Relaxed structures from a DFT study of interstitial H in a stack of amorphous SiO2 between TaN(001) electrodes with 4.0 more O per nm²

They can include metastable forms and reference structures, such as a clean host or a free molecule. Learned potentials proposed many of the starting structures, and made any amorphous part.

A periodic cell (HN65O104Si47Ta65), relaxed in r2SCAN:
282
Lattice="11.2093 0 0 0 11.2093 0 0.1542 0.5646 28.8184" pbc="T T T"
N 0.019 0.726 0.04
Ta 10.782 2.9 0.008
N 1.705 3.232 0.035
Ta 9.898 7.291 0.028
N 0.886 7.584 0.023
N 8.61 2.358 0.065
N 6.009 4.174 0.058
N 10.275 5.051 0.134
N 3.358 5.944 0.082
N 7.701 6.812 0.089
Ta 7.189 8.937 0.084
Ta 9.11 0.221 0.222
Ta 2.23 1.028 0.182
N 8.166 4.702 1.612
Ta 5.181 8.579 2.005
Ta 4.168 1.681 2.124
N 6.415 2.006 2.09
N 4.023 3.893 2.077
N 1.119 5.274 2.077
N 5.51 6.358 2.114
Ta 9.545 9.478 2.126
Ta 2.597 10.246 2.054
Ta 11.042 0.6 2.239
N 10.79 2.848 2.201
Ta 1.882 3.237 2.218
Ta 3.231 5.932 2.225
N 9.906 7.255 2.188
N 3.03 8.09 2.184
Ta 6.792 10.913 2.171
N 8.838 0.445 2.28
N 1.982 1.098 2.336
Ta 8.541 2.657 2.289
Ta 6.18 4.226 2.278
Ta 10.171 5 2.298
Ta 7.742 6.66 2.306
Ta 0.949 7.478 2.25
N 7.426 8.816 2.25
N 0.526 9.698 2.28
N 4.68 10.744 2.277
Ta 3.795 3.645 4.247
N 5.031 8.395 4.236
N 4.405 1.495 4.296
Ta 6.438 2.169 4.306
Ta 1.313 5.571 4.26
Ta 5.703 6.32 4.276
Ta 9.825 7.019 4.295
N 2.567 10.223 4.327
N 6.918 11.175 4.311
Ta 9.148 0.174 4.426
N 0.07 0.88 4.38
Ta 10.597 2.933 4.353
N 1.582 3.393 4.416
Ta 8.157 4.619 4.39
N 3.539 5.833 4.425
N 0.681 7.713 4.419
N 9.399 9.201 4.362
N 8.544 2.342 4.451
Ta 2.899 7.972 4.544
Ta 7.186 8.939 4.477
Ta 0.327 9.878 4.527
Ta 4.771 10.538 4.514
Ta 2.239 1.267 4.574
N 5.939 4.226 4.564
N 10.374 5.009 4.644
N 7.746 6.791 4.618
N 8.899 0.402 6.528
Ta 11.121 0.551 6.55
Ta 4.16 1.66 6.511
N 6.419 1.954 6.482
Ta 5.289 8.611 6.486
Ta 2.424 10.12 6.548
Ta 6.779 10.94 6.502
Ta 8.626 2.571 6.643
Ta 1.806 3.194 6.596
N 3.829 3.84 6.565
N 8.113 4.587 6.552
Ta 3.272 5.997 6.607
N 9.977 7.174 6.627
Ta 0.999 7.549 6.574
Ta 9.435 9.435 6.587
N 2.036 1.025 6.742
N 10.819 2.76 6.693
N 1.23 5.372 6.654
N 5.571 6.361 6.676
N 3.169 8.129 6.694
N 7.422 8.773 6.7
N 4.569 10.708 6.682
Ta 5.924 4.147 6.816
N 0.345 9.602 6.793
Ta 10.343 4.938 6.885
Ta 7.829 6.633 6.864
N 4.227 1.625 8.645
N 6.809 11.102 8.648
Ta 6.375 2.161 8.72
N 3.376 5.886 8.734
N 5.151 8.504 8.662
N 2.502 10.209 8.738
Ta 8.969 11.345 8.719
N 11.141 0.671 8.754
N 8.596 2.389 8.765
N 1.76 3.272 8.814
Ta 8.204 4.592 8.766
Ta 9.814 7.116 8.762
N 0.835 7.533 8.77
Ta 2.887 8.07 8.819
N 9.45 9.231 8.785
Ta 4.787 10.601 8.815
Ta 2.074 1.148 8.916
Ta 4.055 3.804 8.943
Ta 5.611 6.282 8.949
Ta 7.258 8.925 8.924
Ta 10.767 2.96 9
Ta 0.39 9.769 8.998
N 6.159 4.244 9.117
Ta 1.154 5.315 9.078
N 7.694 6.785 9.092
N 10.235 5.064 9.228
H 6.136 1.818 10.43
O 8.732 11.33 10.588
O 3.133 8.271 10.682
O 4.577 10.824 10.707
O 2.426 1.099 10.777
O 5.191 6.643 10.822
O 7.029 9.012 10.789
O 10.885 2.505 10.945
O 4.144 3.733 10.866
O 0.165 9.556 10.879
O 1.475 5.404 11
O 9.474 7.82 11.607
Si 3.654 0.529 11.691
Si 4.184 7.569 11.7
O 9.151 4.084 11.816
O 6.735 3.398 11.927
Si 5.12 3.182 12.046
Si 10.441 9.093 12.123
Si 8.467 11.334 12.162
Si 9.976 2.745 12.253
Si 6.54 9.269 12.319
O 4.546 1.688 12.381
O 7.519 5.926 12.364
Si 1.952 5.664 12.537
O 5.028 8.715 12.511
O 8.849 1.608 12.615
O 6.973 10.822 12.609
Si 7.799 4.357 12.682
O 3.197 6.715 12.652
O 9.556 10.281 12.737
Si 8.441 7.18 12.771
O 2.938 10.797 12.801
O 5.007 4.14 13.34
O 7.468 8.352 13.278
O 2.477 4.423 13.43
O 0.673 6.094 13.409
O 11.271 8.56 13.398
O 10.528 3.003 13.783
O 9.42 6.731 13.959
O 8.187 4.072 14.248
Si 10.972 7.15 14.16
Si 3.811 4.466 14.34
Si 2.533 10.778 14.338
O 1.053 11.408 14.794
Si 9.423 3.249 14.978
O 4.348 5.763 15.175
O 2.171 9.37 15.162
O 3.708 11.498 15.206
O 3.644 3.257 15.397
O 8.74 1.919 15.638
O 6.14 2.273 15.786
O 11.118 7.239 15.758
Si 1.079 10.297 16.034
O 10.155 3.994 16.238
Si 7.428 1.637 16.533
Si 4.795 2.87 16.46
O 10.91 9.654 16.572
Si 4.843 5.767 16.732
O 7.133 11.258 16.724
O 8.692 7.939 16.787
Si 3.583 11.475 16.839
Si 10.319 8.131 16.857
O 6.112 6.783 16.954
O 5.269 4.252 17.179
O 2.036 11.017 17.184
O 4.105 1.72 17.376
O 4.63 10.398 17.43
O 3.462 6.06 17.537
Si 10.872 3.68 17.67
O 1.099 4.489 17.741
Si 7.314 7.657 17.661
O 10.986 2.034 17.82
Si 6.182 10.561 17.859
O 7.546 2.288 18.044
O 6.732 9.083 18.112
O 10.804 7.666 18.302
Si 2.359 5.3 18.448
O 9.964 4.173 18.94
O 1.983 1.863 19.015
O 7.758 6.907 19.017
Si 0.501 1.266 19.068
O 6.25 11.527 19.162
O 3.186 4.2 19.322
O 1.775 6.518 19.326
O 0.517 10.872 19.349
Si 7.171 1.625 19.482
Si 0.373 7.241 19.645
Si 2.774 2.809 20.03
O 8.539 1.108 20.188
O 11.039 1.79 20.439
Si 9.833 4.836 20.422
O 10.712 6.168 20.436
O 3.988 1.839 20.451
O 6.373 2.621 20.523
O 0.595 8.539 20.545
Si 7.879 6.79 20.619
O 8.308 5.244 20.832
Si 0.473 10.113 20.805
O 7.707 10.08 21.108
O 1.81 3.237 21.278
O 6.623 7.549 21.421
O 8.946 7.808 21.386
Si 8.811 11.245 21.369
Si 5.18 2.035 21.505
O 10.267 10.551 21.472
Si 0.294 2.77 21.61
O 10.407 3.939 21.631
O 1.725 10.408 21.822
Si 7.693 8.71 21.954
O 5.975 0.85 22.284
O 8.533 0.744 22.815
O 4.299 2.649 22.769
O 0.269 1.96 22.988
Si 2.28 10.267 23.348
Si 7.09 1.057 23.457
O 7.677 9.229 23.48
O 3.507 11.347 23.524
O 2.826 8.816 23.87
Si 3.726 1.699 23.995
O 7.097 2.555 24.092
O 0.984 10.518 24.276
Si 0.746 2.243 24.492
O 2.31 1.957 24.7
O 0.768 3.838 24.723
O 6.65 11.303 24.662
O 8.584 7.539 24.912
Si 8.39 9.135 24.938
O 5.747 4.606 25.017
O 3.966 6.651 24.955
O 5.128 9.081 24.984
O 9.681 10.101 25.047
Si 3.733 8.262 25.106
O 4.765 2.059 25.178
O 10.471 5.766 25.158
Si 6.068 3.029 25.266
O 11.024 1.275 25.423
Si 11.097 10.839 25.398
Si 5.968 10.263 25.679
Si 0.278 4.777 25.914
Si 4.83 5.628 25.886
Si 9.361 6.608 25.935
O 7.373 9.517 26.231
O 3.126 8.532 26.616
O 8.414 5.538 26.694
O 6.681 2.777 26.756
O 1.269 5.698 26.823
O 0.382 10.361 26.847
O 5.113 11.026 26.782
O 10.809 3.703 26.946
O 3.988 4.621 26.858
O 5.694 6.619 26.853
O 10.051 7.649 26.957
Ta 8.258 4.909 28.48
Ta 3.19 8.691 28.526
N 5.3 8.949 28.556
N 2.679 10.715 28.624
N 4.459 2.093 28.695
Ta 6.514 2.564 28.665
Ta 1.386 6.003 28.733
Ta 5.812 6.928 28.74
N 9.49 9.918 28.72
Ta 4.89 11.07 28.733
Ta 3.949 4.282 28.764
Ta 0.471 10.271 28.77
N 7.041 11.699 28.785

A periodic cell (HN65O104Si47Ta65), relaxed in r2SCAN:
282
Lattice="11.2093 0 0 0 11.2093 0 0.1542 0.5646 28.8184" pbc="T T T"
Ta 10.759 2.917 0.038
Ta 9.902 7.294 0.046
N 0.887 7.593 0.041
N 0.007 0.73 0.07
N 8.612 2.356 0.057
N 1.712 3.245 0.066
N 6.014 4.184 0.075
N 10.277 5.066 0.146
N 3.364 5.956 0.094
N 7.703 6.817 0.109
Ta 7.207 8.945 0.12
Ta 9.104 0.209 0.236
Ta 2.227 1.041 0.203
N 8.178 4.7 1.631
Ta 5.192 8.594 2.042
N 6.42 2.007 2.107
N 4.034 3.909 2.095
N 1.121 5.294 2.089
N 5.513 6.367 2.129
Ta 9.555 9.484 2.143
Ta 2.605 10.25 2.065
Ta 4.166 1.697 2.152
N 10.825 2.861 2.197
Ta 1.892 3.259 2.24
Ta 3.235 5.944 2.234
N 9.909 7.262 2.22
N 3.041 8.102 2.198
Ta 6.775 10.915 2.193
N 8.832 0.443 2.285
Ta 11.053 0.609 2.275
Ta 8.564 2.639 2.292
Ta 6.193 4.232 2.298
Ta 10.181 5.015 2.314
Ta 7.747 6.656 2.329
Ta 0.957 7.494 2.269
N 7.438 8.821 2.272
N 0.534 9.712 2.293
N 4.667 10.764 2.293
N 1.984 1.112 2.351
N 4.431 1.526 4.34
Ta 6.492 2.206 4.281
Ta 10.614 2.949 4.293
Ta 3.8 3.661 4.258
Ta 1.319 5.577 4.274
Ta 5.716 6.344 4.292
Ta 9.831 7.028 4.339
N 5.039 8.41 4.261
N 2.571 10.237 4.333
N 6.928 11.199 4.345
Ta 9.152 0.219 4.435
N 0.08 0.9 4.412
Ta 8.179 4.63 4.413
N 3.544 5.86 4.431
N 0.686 7.729 4.423
N 9.407 9.235 4.384
N 8.589 2.401 4.544
N 1.589 3.4 4.464
Ta 2.901 7.992 4.549
Ta 7.194 8.966 4.489
Ta 0.33 9.897 4.538
Ta 4.783 10.555 4.517
Ta 2.245 1.286 4.575
N 5.95 4.248 4.578
N 7.752 6.809 4.632
N 10.384 5.01 4.687
Ta 4.123 1.68 6.544
N 6.33 1.946 6.499
N 3.872 3.877 6.517
Ta 5.316 8.627 6.513
Ta 6.804 10.952 6.536
N 8.901 0.434 6.555
Ta 11.102 0.574 6.572
N 8.193 4.607 6.595
Ta 3.297 6.017 6.621
N 10.001 7.197 6.64
Ta 1.025 7.552 6.581
Ta 9.476 9.478 6.62
Ta 2.449 10.144 6.558
N 1.999 1.03 6.705
N 10.778 2.813 6.741
Ta 1.824 3.202 6.651
N 1.269 5.379 6.694
N 5.592 6.383 6.694
N 3.188 8.15 6.689
N 7.473 8.775 6.668
N 4.592 10.735 6.664
Ta 8.482 2.541 6.799
Ta 5.987 4.187 6.812
N 0.389 9.616 6.769
Ta 10.401 4.977 6.948
Ta 7.849 6.655 6.881
N 4.333 1.636 8.696
Ta 6.539 2.183 8.654
Ta 4.082 3.833 8.74
N 5.179 8.506 8.685
N 2.518 10.236 8.737
N 6.836 11.159 8.7
N 11.195 0.704 8.769
Ta 2.218 1.231 8.843
Ta 8.301 4.623 8.823
N 3.411 5.924 8.756
Ta 9.84 7.142 8.795
N 0.886 7.566 8.763
Ta 2.956 8.09 8.821
N 9.463 9.244 8.806
Ta 4.782 10.618 8.787
Ta 9.034 11.373 8.757
N 1.812 3.327 8.857
Ta 7.281 8.974 8.871
Ta 0.374 9.823 8.94
N 8.7 2.42 8.952
Ta 10.781 2.936 9.036
Ta 5.62 6.321 8.984
N 6.195 4.269 9.093
Ta 1.171 5.362 9.059
N 7.708 6.8 9.092
N 10.296 5.074 9.293
O 8.774 11.301 10.636
O 3.17 8.313 10.694
O 4.625 10.81 10.711
O 2.473 1.144 10.776
O 7.065 9.015 10.762
O 0.219 9.52 10.837
O 4.163 3.693 10.93
O 5.189 6.64 10.867
O 11.031 2.451 10.999
O 1.507 5.463 11.042
H 3.249 3.636 11.264
O 9.53 7.688 11.447
Si 3.637 0.459 11.658
O 6.747 3.177 11.739
O 9.161 3.883 11.739
Si 4.201 7.614 11.724
Si 10.509 8.948 12.024
Si 5.183 3.06 12.126
O 7.56 5.748 12.178
Si 8.576 11.205 12.21
Si 10.074 2.631 12.271
Si 6.618 9.193 12.301
O 4.574 1.603 12.382
O 5.085 8.72 12.541
Si 7.808 4.186 12.558
Si 2.012 5.703 12.557
Si 8.493 7.008 12.598
O 9.012 1.454 12.711
O 3.198 6.81 12.71
O 9.621 10.084 12.73
O 7.083 10.718 12.691
O 2.914 10.747 12.779
O 2.727 4.385 13.205
O 7.533 8.16 13.165
O 0.14 8.329 13.251
O 5.221 4.044 13.387
O 0.846 5.92 13.65
O 10.55 3.012 13.805
O 9.493 6.501 13.753
O 8.127 3.934 14.139
Si 10.989 7.005 14.124
Si 3.937 4.453 14.283
Si 2.489 10.744 14.31
O 1.005 11.386 14.742
Si 9.384 3.197 14.948
O 4.426 5.76 15.104
O 2.11 9.351 15.152
O 3.652 11.482 15.182
O 3.66 3.266 15.331
O 8.709 1.871 15.628
O 10.966 7.234 15.711
O 6.111 2.251 15.792
Si 1.017 10.297 16.002
O 10.051 3.981 16.223
Si 4.766 2.865 16.446
Si 7.402 1.611 16.537
O 10.841 9.66 16.528
Si 4.812 5.764 16.698
O 7.09 11.238 16.739
O 8.59 7.982 16.758
Si 10.219 8.151 16.817
Si 3.517 11.481 16.815
O 6.048 6.797 16.961
O 5.233 4.251 17.162
O 1.967 11.029 17.15
O 4.026 1.737 17.339
O 3.38 6.032 17.41
O 4.568 10.424 17.432
Si 10.796 3.676 17.647
O 1.019 4.494 17.683
Si 7.243 7.678 17.667
O 10.938 2.034 17.811
Si 6.118 10.571 17.876
O 7.524 2.281 18.036
O 6.642 9.086 18.146
O 10.697 7.685 18.266
Si 2.281 5.315 18.367
O 9.906 4.171 18.926
O 1.945 1.887 19.003
O 7.711 6.913 19.004
Si 0.465 1.283 19.067
O 1.717 6.573 19.199
O 6.195 11.552 19.166
O 3.111 4.243 19.269
O 0.497 10.892 19.351
Si 7.143 1.635 19.484
Si 0.314 7.264 19.584
Si 2.733 2.854 20.005
O 8.511 1.106 20.175
O 11.008 1.812 20.438
O 3.971 1.916 20.42
Si 9.801 4.845 20.406
O 10.705 6.162 20.392
O 6.358 2.646 20.517
O 0.55 8.55 20.496
Si 7.848 6.802 20.607
O 8.28 5.259 20.818
Si 0.448 10.118 20.8
O 7.679 10.088 21.104
O 1.775 3.277 21.257
O 6.603 7.558 21.423
O 8.927 7.819 21.354
Si 8.785 11.252 21.367
Si 5.153 2.068 21.497
O 10.243 10.561 21.467
Si 0.267 2.794 21.607
O 10.372 3.957 21.622
O 1.699 10.381 21.824
Si 7.68 8.717 21.949
O 5.95 0.878 22.268
O 8.504 0.758 22.806
O 4.264 2.66 22.763
O 0.255 1.986 22.984
Si 2.263 10.265 23.355
Si 7.06 1.07 23.452
O 7.685 9.227 23.474
O 3.487 11.354 23.507
O 2.813 8.822 23.892
Si 3.705 1.702 23.992
O 7.074 2.562 24.098
O 0.973 10.533 24.281
Si 0.729 2.257 24.494
O 6.615 11.303 24.641
O 2.29 1.956 24.698
O 0.762 3.85 24.729
O 8.588 7.543 24.918
Si 8.391 9.138 24.937
O 5.735 4.613 25.029
O 3.956 6.661 24.979
O 5.117 9.088 24.997
O 9.678 10.108 25.042
Si 3.721 8.273 25.134
O 4.746 2.063 25.173
O 10.475 5.776 25.18
Si 6.049 3.034 25.278
O 11.003 1.287 25.417
Si 11.088 10.851 25.407
Si 5.963 10.27 25.686
Si 0.281 4.782 25.932
Si 4.823 5.637 25.906
Si 9.361 6.617 25.953
O 7.374 9.529 26.218
O 3.126 8.551 26.642
O 8.412 5.548 26.709
O 6.658 2.774 26.768
O 1.279 5.703 26.835
O 5.126 11.033 26.802
O 3.99 4.623 26.877
O 5.693 6.626 26.87
O 0.37 10.381 26.857
O 10.824 3.707 26.964
O 10.046 7.662 26.974
Ta 8.261 4.92 28.498
Ta 3.189 8.715 28.561
N 5.313 8.961 28.593
N 2.673 10.74 28.631
N 4.466 2.111 28.73
Ta 6.535 2.582 28.684
Ta 1.399 6.003 28.742
N 9.491 9.916 28.728
Ta 3.958 4.292 28.785
Ta 5.815 6.938 28.757
Ta 0.46 10.28 28.786
Ta 4.89 11.083 28.756
N 7.045 11.706 28.808

A periodic cell (HN65O104Si47Ta65), relaxed in r2SCAN:
282
Lattice="11.2093 0 0 0 11.2093 0 0.1542 0.5646 28.8184" pbc="T T T"
N 0.012 0.716 0.041
Ta 10.757 2.91 0.018
Ta 9.926 7.285 0.03
N 0.912 7.585 0.033
N 6.899 11.11 0.011
N 8.607 2.357 0.052
N 1.71 3.244 0.064
N 6.006 4.186 0.068
N 10.308 5.056 0.122
N 3.382 5.939 0.105
N 7.688 6.807 0.082
Ta 7.176 8.914 0.076
Ta 9.111 0.191 0.223
Ta 2.222 1.036 0.198
N 8.22 4.69 1.587
Ta 5.148 8.534 1.969
Ta 4.157 1.691 2.143
N 6.398 2.04 2.125
N 4.03 3.892 2.124
N 1.159 5.303 2.053
Ta 9.519 9.492 2.135
Ta 2.627 10.277 2.08
Ta 11.048 0.612 2.248
N 10.808 2.864 2.165
Ta 1.878 3.248 2.234
N 5.556 6.366 2.205
N 9.906 7.285 2.181
N 3.003 8.094 2.181
N 7.385 8.802 2.196
Ta 6.83 10.962 2.25
N 8.858 0.498 2.296
Ta 8.546 2.652 2.278
Ta 6.229 4.284 2.273
Ta 10.215 5.03 2.282
Ta 3.253 5.938 2.263
Ta 7.797 6.626 2.31
Ta 0.912 7.5 2.267
N 0.513 9.72 2.275
N 4.712 10.745 2.253
N 1.976 1.115 2.368
Ta 10.583 3.016 4.243
N 5.016 8.387 4.189
N 4.425 1.525 4.311
Ta 6.522 2.163 4.298
Ta 3.751 3.646 4.293
Ta 1.279 5.586 4.253
Ta 9.871 7.095 4.293
N 9.381 9.205 4.319
N 2.583 10.253 4.343
N 11.226 0.94 4.405
Ta 8.158 4.629 4.387
N 3.49 5.853 4.426
Ta 7.128 9.017 4.399
Ta 9.139 0.167 4.47
N 8.599 2.403 4.549
N 1.521 3.429 4.45
N 5.908 4.211 4.472
N 7.755 6.872 4.508
N 0.728 7.743 4.485
Ta 0.322 9.901 4.527
Ta 4.796 10.542 4.466
N 6.926 11.235 4.478
Ta 2.199 1.306 4.591
Ta 5.65 6.354 4.569
Ta 2.909 8.011 4.56
N 10.348 5.065 4.698
Ta 4.166 1.623 6.499
N 6.338 2.143 6.526
Ta 5.249 8.701 6.46
Ta 9.404 9.492 6.525
N 9.058 0.456 6.618
Ta 11.215 0.657 6.571
Ta 1.776 3.306 6.631
N 3.851 3.855 6.58
N 8.213 4.624 6.559
Ta 3.267 6.063 6.609
N 7.381 8.892 6.611
Ta 2.399 10.357 6.556
N 4.62 10.763 6.638
Ta 5.973 4.381 6.678
N 1.23 5.428 6.683
Ta 7.608 6.658 6.684
N 9.864 7.225 6.654
Ta 0.935 7.572 6.651
N 3.067 8.274 6.674
Ta 6.893 11.144 6.727
N 2.06 1.227 6.837
N 10.766 2.88 6.781
N 5.412 6.545 6.753
N 0.337 9.664 6.774
Ta 8.518 2.539 6.85
Ta 10.365 5.076 6.94
N 4.276 1.711 8.639
N 5.14 8.61 8.633
N 11.153 0.714 8.743
Ta 6.543 2.001 8.693
N 9.432 9.316 8.679
N 2.549 10.305 8.72
N 1.761 3.35 8.844
Ta 8.215 4.56 8.755
N 3.314 5.955 8.781
N 7.711 6.839 8.786
Ta 9.926 7.089 8.78
Ta 2.883 8.128 8.805
Ta 4.886 10.742 8.821
Ta 8.845 0.232 8.875
Ta 4.014 3.903 8.889
N 6.145 4.189 8.915
Ta 5.538 6.329 8.912
N 0.802 7.569 8.862
Ta 7.232 9.143 8.883
Ta 0.412 9.835 8.942
Ta 2.048 1.16 9.016
N 8.674 2.414 9.072
Ta 10.735 2.939 9.071
Ta 1.145 5.388 9.152
N 10.238 5.015 9.289
N 6.795 11.284 9.636
O 3.167 8.325 10.682
O 9.086 11.18 10.745
H 6.73 11.313 10.659
O 2.424 1.149 10.849
O 4.224 3.699 10.803
O 5.198 6.651 10.796
O 7.112 8.853 10.773
O 0.216 9.527 10.826
O 4.553 10.827 10.756
O 11.047 2.41 11.007
O 1.424 5.471 11.085
O 9.564 7.647 11.403
Si 3.641 0.498 11.725
O 6.748 3.129 11.702
Si 4.208 7.603 11.687
O 9.171 3.793 11.759
Si 5.133 3.136 12.011
Si 10.564 8.88 12.017
O 7.609 5.687 12.118
Si 10.101 2.574 12.301
Si 6.675 9.089 12.304
Si 8.713 11.099 12.293
O 4.553 1.671 12.389
Si 7.798 4.116 12.538
O 5.123 8.671 12.53
Si 2.046 5.638 12.583
Si 8.543 6.933 12.562
O 3.227 6.758 12.658
O 7.179 10.62 12.666
O 9.079 1.37 12.78
O 2.905 10.771 12.822
O 9.706 9.955 12.862
O 2.763 4.334 13.216
O 7.582 8.064 13.181
O 0.258 8.204 13.161
O 5.263 4.121 13.288
O 0.928 5.85 13.735
O 9.569 6.424 13.69
O 10.578 2.992 13.823
O 8.13 3.891 14.13
Si 11.048 6.947 14.106
Si 4.003 4.439 14.246
Si 2.489 10.758 14.351
O 1.016 11.419 14.791
Si 9.395 3.181 14.949
O 4.466 5.74 15.1
O 2.088 9.36 15.171
O 3.673 11.462 15.217
O 3.757 3.233 15.283
O 8.748 1.847 15.646
O 10.955 7.263 15.675
O 6.161 2.225 15.814
Si 1.016 10.313 16.035
O 10.054 3.978 16.224
Si 4.812 2.85 16.441
O 10.832 9.68 16.541
Si 7.445 1.587 16.559
Si 4.834 5.746 16.694
O 8.594 7.985 16.764
Si 10.222 8.161 16.802
O 7.124 11.215 16.77
Si 3.535 11.48 16.847
O 6.063 6.785 16.975
O 5.259 4.238 17.167
O 1.984 11.024 17.183
O 4.046 1.744 17.345
O 3.396 6.011 17.4
O 4.585 10.428 17.471
Si 10.806 3.666 17.641
O 1.029 4.485 17.682
Si 7.255 7.669 17.679
O 10.959 2.024 17.803
Si 6.14 10.561 17.904
O 7.566 2.265 18.054
O 10.731 7.688 18.238
O 6.647 9.07 18.173
Si 2.296 5.303 18.36
O 9.915 4.148 18.924
O 1.964 1.87 19.008
O 7.742 6.904 19.01
Si 0.48 1.275 19.062
O 1.733 6.561 19.194
O 6.223 11.546 19.191
O 3.121 4.234 19.27
O 0.499 10.885 19.351
Si 7.173 1.628 19.5
Si 0.329 7.258 19.563
Si 2.753 2.842 20.003
O 8.537 1.098 20.198
O 11.022 1.812 20.429
O 3.998 1.91 20.411
Si 9.815 4.835 20.397
O 10.697 6.165 20.357
O 6.386 2.643 20.529
O 0.559 8.537 20.488
Si 7.867 6.787 20.614
O 8.295 5.242 20.825
Si 0.46 10.104 20.795
O 7.703 10.073 21.11
O 1.804 3.252 21.266
O 6.615 7.545 21.418
O 8.94 7.8 21.378
Si 8.806 11.236 21.381
Si 5.174 2.059 21.494
O 10.265 10.549 21.481
Si 0.287 2.788 21.6
O 10.409 3.966 21.617
O 1.718 10.367 21.814
Si 7.689 8.701 21.954
O 5.968 0.867 22.266
O 8.52 0.737 22.822
O 4.278 2.642 22.759
O 0.255 1.972 22.974
Si 2.277 10.246 23.343
Si 7.073 1.055 23.454
O 7.676 9.214 23.478
O 3.502 11.332 23.504
O 2.823 8.8 23.877
Si 3.716 1.683 23.983
O 7.085 2.544 24.108
O 0.982 10.51 24.269
Si 0.738 2.239 24.48
O 6.621 11.284 24.636
O 2.297 1.932 24.683
O 0.777 3.833 24.713
O 8.595 7.534 24.912
Si 8.39 9.127 24.936
O 5.739 4.592 25.036
O 3.953 6.633 24.967
O 5.116 9.069 25.006
O 9.679 10.097 25.042
Si 3.723 8.245 25.121
O 4.748 2.047 25.17
O 10.494 5.768 25.155
Si 6.051 3.014 25.281
O 11.015 1.269 25.408
Si 11.095 10.834 25.39
Si 5.961 10.259 25.682
Si 0.291 4.767 25.909
Si 4.822 5.617 25.907
Si 9.381 6.607 25.934
O 7.374 9.518 26.223
O 3.11 8.516 26.625
O 8.431 5.529 26.68
O 6.655 2.751 26.776
O 1.293 5.687 26.815
O 0.381 10.361 26.843
O 5.132 11.048 26.785
O 10.829 3.698 26.942
O 3.992 4.606 26.885
O 5.684 6.621 26.856
O 10.07 7.648 26.953
Ta 8.222 4.911 28.462
Ta 3.21 8.682 28.54
N 5.311 8.961 28.495
N 4.459 2.081 28.724
Ta 6.533 2.571 28.691
Ta 1.406 6.009 28.711
Ta 5.782 6.955 28.749
N 9.493 9.894 28.736
N 2.685 10.714 28.653
Ta 4.913 11.048 28.745
Ta 3.974 4.261 28.796
Ta 0.471 10.283 28.762
